Relaxed crystal structures

NaAgI2 (P3m1), relaxed in r2SCAN+rVV10:
{"group": "P3m1", "cell": {"a": 4.734, "c": 7.901}, "sites": [["Na", "1a", 0, 0, 0], ["Ag", "1b", "1/3", "2/3", 0.4908], ["I", "1a", 0, 0, 0.3843], ["I", "1b", "1/3", "2/3", 0.85]]}

NaIO3 (R3c), relaxed in r2SCAN+rVV10:
{"group": "R3c", "cell": {"a": 5.659, "c": 16.421}, "sites": [["Na", "6a", 0, 0, 0.055], ["I", "6a", 0, 0, 0.2735], ["O", "18b", 0.3588, 0.9664, -0.0101]]}

AgIO3 (R3c), relaxed in r2SCAN+rVV10:
{"group": "R3c", "cell": {"a": 5.944, "c": 14.803}, "sites": [["Ag", "6a", 0, 0, 0.055], ["I", "6a", 0, 0, 0.3135], ["O", "18b", 0.358, 0.9478, 0.0401]]}

NaAgC2 (P4/mmm), relaxed in r2SCAN+rVV10:
{"group": "P4/mmm", "cell": {"a": 3.675, "c": 5.303}, "sites": [["Ag", "1a", 0, 0, 0], ["Na", "1d", 0.5, 0.5, 0.5], ["C", "2g", 0, 0, 0.3832]]}

NaTlI2 (I4/mcm), relaxed in r2SCAN+rVV10:
{"group": "I4/mcm", "cell": {"a": 8.392, "c": 8.027}, "sites": [["Tl", "4a", 0, 0, 0.25], ["Na", "4b", 0, 0.5, 0.25], ["I", "8h", 0.1967, 0.6967, 0]]}

NaIO3 (R3m), relaxed in r2SCAN+rVV10:
{"group": "R3m", "cell": {"a": 5.947, "c": 8.416}, "sites": [["Na", "3a", 0, 0, 0.08], ["I", "3a", 0, 0, 0.4966], ["O", "9b", 0.8436, 0.1564, 0.5969]]}

NaIO3 (Cc), relaxed in r2SCAN+rVV10:
{"group": "Cc", "cell": {"a": 10.34, "b": 5.685, "c": 6.244, "beta": 123.27}, "sites": [["Na", "4a", 0.25, 0.7639, 0.615], ["I", "4a", 0.0523, 0.7256, 0.9725], ["O", "4a", 0.9866, 0.4541, 0.787], ["O", "4a", 0.1151, 0.9009, 0.8005], ["O", "4a", 0.2434, 0.6292, 0.2314]]}

NaIO3 (Pc), relaxed in r2SCAN+rVV10:
{"group": "Pc", "cell": {"a": 4.434, "b": 5.671, "c": 6.419, "beta": 81.99}, "sites": [["Na", "2a", 0.58, 0.684, 0.64], ["I", "2a", 0.032, 0.7771, 0.0749], ["O", "2a", -0.0853, 0.6094, 0.3138], ["O", "2a", 0.0868, 0.0709, 0.1793], ["O", "2a", 0.4265, 0.6879, 0.0135]]}
